Relaxed structures: Fd-3m LuIr2(100) on Im-3m Ta(100)

2 cells of LuIr2(100) on 5 of Ta(100), with [010] along [02-1]; the film is strained by −0.9% and −0.9% in the plane and +1.2% along its normal. The learned potential PET-MAD placed the film on the substrate, for up to three pairs of terminations. DFT then relaxed up to 6 Å on each side of the interface, with the rest of the substrate held and the rest of the film rigid, and the same atoms of each slab alone.

The interface (28 Ir, 14 Lu and 35 Ta atoms), relaxed in r2SCAN+rVV10:
77
Lattice="3.294 6.588 0 -6.588 3.294 0 0 0 38.4" pbc="T T F"
Ta -3.3 3.293 7.55
Ta -0.006 3.293 7.55
Ta -3.3 6.587 7.55
Ta -0.006 6.587 7.55
Ta 3.288 6.587 7.55
Ta -1.651 1.644 8.99
Ta -4.945 4.938 8.99
Ta -1.651 4.938 8.99
Ta 1.643 4.938 8.99
Ta -1.651 8.232 8.99
Ta -3.296 3.292 10.657
Ta -0.002 3.292 10.657
Ta -3.296 6.586 10.657
Ta -0.002 6.586 10.657
Ta 3.292 6.586 10.657
Ta -1.647 1.647 12.335
Ta -4.941 4.941 12.335
Ta -1.647 4.941 12.335
Ta 1.647 4.941 12.335
Ta -1.647 8.235 12.335
Ta -3.282 3.281 13.974
Ta 0.013 3.271 13.984
Ta -3.296 6.568 13.978
Ta 0.027 6.578 13.981
Ta -3.288 9.874 13.984
Ta -1.607 4.914 15.529
Ta -1.637 8.212 15.524
Ta -1.605 1.608 15.612
Ta -4.94 4.932 15.604
Ta 1.668 4.907 15.653
Ta -3.266 3.268 17.195
Ta -3.259 6.553 17.282
Ta 0.027 6.56 17.293
Ta -0.033 3.249 17.4
Ta -6.504 3.266 17.371
Ir -1.578 4.964 18.536
Ir -1.668 8.171 18.53
Ir -1.607 1.343 18.735
Ir -4.889 5.124 18.709
Lu 1.696 4.891 19.686
Lu -3.213 3.226 20.176
Ir -0.222 2.862 20.61
Ir -6.231 3.59 20.606
Ir -1.216 5.37 20.978
Ir -1.924 7.678 20.967
Lu -4.113 5.741 21.762
Lu 0.968 7.306 21.782
Ir 0.507 4.447 22.616
Ir -3.646 8.586 22.617
Ir -4.499 2.882 22.669
Ir -1.941 3.577 22.676
Lu 0.077 1.58 23.598
Lu -1.576 6.52 23.699
Ir -2.81 1.985 24.522
Ir -3.629 4.46 24.531
Ir 1.312 6.107 24.531
Ir -4.457 6.926 24.522
Lu -0.755 4.05 25.469
Lu -2.402 8.991 25.469
Ir -1.162 1.175 26.415
Ir -5.28 5.284 26.414
Ir -2.809 6.116 26.415
Ir -0.338 6.931 26.414
Lu -3.223 3.225 27.288
Lu 1.718 4.872 27.288
Ir -0.336 2.825 28.305
Ir -6.097 3.617 28.293
Ir -1.156 5.264 28.293
Ir -1.983 7.766 28.305
Lu -4.046 5.697 29.083
Lu 0.895 7.344 29.083
Ir -4.372 2.848 30.149
Ir -2.064 3.604 30.149
Ir 0.569 4.495 30.149
Ir -3.711 8.545 30.149
Lu 0.075 1.569 30.897
Lu -1.572 6.51 30.897

The strained slab of Fd-3m LuIr2(100) alone (28 Ir and 14 Lu atoms), relaxed in r2SCAN+rVV10:
42
Lattice="3.294 6.588 0 -6.588 3.294 0 0 0 25.6" pbc="T T F"
Ir -1.083 1.05 6.887
Ir -5.096 5.201 6.886
Ir -2.73 5.991 6.887
Ir -0.155 6.848 6.886
Lu -3.09 3.125 7.572
Lu 1.851 4.772 7.572
Ir -5.968 3.516 8.64
Ir -1.027 5.163 8.64
Ir -0.207 2.724 8.653
Ir -1.855 7.665 8.653
Lu -3.913 5.594 9.499
Lu 1.028 7.241 9.499
Ir -4.301 2.726 10.472
Ir -1.886 3.525 10.466
Ir 0.64 4.373 10.472
Ir -3.533 8.466 10.466
Lu 0.204 1.478 11.393
Lu -1.443 6.419 11.393
Ir -2.678 1.885 12.356
Ir -3.497 4.36 12.364
Ir 1.444 6.007 12.364
Ir -4.325 6.826 12.356
Lu -0.623 3.95 13.303
Lu -2.27 8.891 13.303
Ir -1.031 1.074 14.248
Ir -5.148 5.183 14.248
Ir -2.678 6.016 14.248
Ir -0.207 6.83 14.248
Lu -3.091 3.125 15.121
Lu 1.85 4.772 15.121
Ir -0.204 2.725 16.139
Ir -5.965 3.517 16.127
Ir -1.024 5.164 16.127
Ir -1.851 7.665 16.139
Lu -3.914 5.596 16.917
Lu 1.027 7.243 16.917
Ir -4.24 2.748 17.983
Ir -1.932 3.504 17.983
Ir 0.701 4.395 17.983
Ir -3.579 8.445 17.983
Lu 0.207 1.469 18.731
Lu -1.44 6.41 18.731

The interface (28 Ir, 14 Lu and 35 Ta atoms), relaxed in r2SCAN+rVV10:
77
Lattice="3.294 6.588 0 -6.588 3.294 0 0 0 38.4" pbc="T T F"
Ta -3.3 3.293 7.526
Ta -0.006 3.293 7.526
Ta -3.3 6.587 7.526
Ta -0.006 6.587 7.526
Ta 3.288 6.587 7.526
Ta -1.651 1.644 8.966
Ta -4.945 4.938 8.966
Ta -1.651 4.938 8.966
Ta 1.643 4.938 8.966
Ta -1.651 8.232 8.966
Ta -3.296 3.292 10.633
Ta -0.002 3.292 10.633
Ta -3.296 6.586 10.633
Ta -0.002 6.586 10.633
Ta 3.292 6.586 10.633
Ta -1.647 1.647 12.311
Ta -4.941 4.941 12.311
Ta -1.647 4.941 12.311
Ta 1.647 4.941 12.311
Ta -1.647 8.235 12.311
Ta 0.001 3.296 13.856
Ta -3.305 3.218 13.968
Ta -6.538 3.275 13.956
Ta -0.047 6.613 13.957
Ta -3.281 6.668 13.964
Ta -4.828 4.91 15.44
Ta -1.76 4.986 15.442
Ta -1.715 1.547 15.568
Ta 1.72 5.049 15.565
Ta -1.646 8.24 15.954
Ta 0 3.302 16.712
Ta -2.996 3.624 17.637
Ta -3.594 6.273 17.64
Ta -6.008 3.961 17.668
Ta -0.582 5.936 17.671
Ir -2.075 1.38 18.18
Ir 2.075 5.226 18.177
Lu -1.646 8.244 19.266
Lu 0 3.303 19.477
Ir -4.494 4.491 19.824
Ir -2.089 5.412 19.828
Ir -0.413 0.43 20.113
Ir 0.421 6.176 20.117
Lu -2.507 2.463 21.067
Lu -4.083 7.437 21.067
Ir -5.294 2.923 21.932
Ir -1.293 6.979 21.931
Ir 0.495 2.065 21.953
Ir -0.495 4.54 21.952
Lu -3.29 4.95 22.95
Lu 1.648 6.596 22.918
Ir -3.702 2.035 23.809
Ir -1.235 2.842 23.789
Ir 1.223 3.754 23.803
Ir -2.899 7.862 23.794
Lu -5.755 4.128 24.749
Lu -0.815 5.775 24.749
Ir -2.05 1.24 25.682
Ir -2.869 3.715 25.69
Ir 2.072 5.362 25.69
Ir -3.697 6.181 25.682
Lu -0.023 3.29 26.613
Lu -1.67 8.231 26.613
Ir -0.381 0.429 27.558
Ir -4.504 4.541 27.608
Ir -2.029 5.37 27.558
Ir 0.437 6.188 27.608
Lu -2.548 2.448 28.434
Lu -4.195 7.389 28.434
Ir 0.371 2.096 29.419
Ir -5.364 2.822 29.406
Ir -0.423 4.469 29.406
Ir -1.276 7.037 29.419
Lu -3.351 4.923 30.303
Lu 1.59 6.57 30.303
Ir -1.682 2.729 30.891
Ir -3.329 7.67 30.891

The strained slab of Fd-3m LuIr2(100) alone (28 Ir and 14 Lu atoms), relaxed in r2SCAN+rVV10:
42
Lattice="3.294 6.588 0 -6.588 3.294 0 0 0 25.6" pbc="T T F"
Ir -2.744 3.322 6.673
Ir 2.197 4.969 6.673
Lu 0.031 3.212 7.267
Lu -1.616 8.153 7.267
Ir -0.438 0.387 8.161
Ir -4.477 4.524 8.175
Ir -2.085 5.328 8.161
Ir 0.464 6.171 8.175
Lu -2.443 2.388 9.108
Lu -4.09 7.329 9.108
Ir 0.402 2.081 9.971
Ir -5.359 2.877 9.969
Ir -0.418 4.524 9.969
Ir -1.245 7.022 9.971
Lu -3.283 4.917 10.939
Lu 1.658 6.564 10.939
Ir -3.718 2.074 11.885
Ir -1.242 2.894 11.876
Ir 1.223 3.721 11.885
Ir -2.889 7.835 11.876
Lu -5.757 4.132 12.803
Lu -0.816 5.779 12.803
Ir -2.052 1.244 13.736
Ir -2.871 3.719 13.745
Ir 2.07 5.366 13.745
Ir -3.699 6.185 13.736
Lu -0.024 3.295 14.668
Lu -1.671 8.236 14.668
Ir -0.383 0.433 15.612
Ir -2.03 5.374 15.612
Ir -4.505 4.545 15.662
Ir 0.436 6.192 15.662
Lu -2.549 2.452 16.488
Lu -4.196 7.393 16.488
Ir 0.369 2.1 17.474
Ir -5.365 2.826 17.46
Ir -0.424 4.473 17.46
Ir -1.278 7.041 17.474
Lu -3.353 4.928 18.357
Lu 1.589 6.575 18.357
Ir -1.683 2.733 18.946
Ir -3.33 7.675 18.946
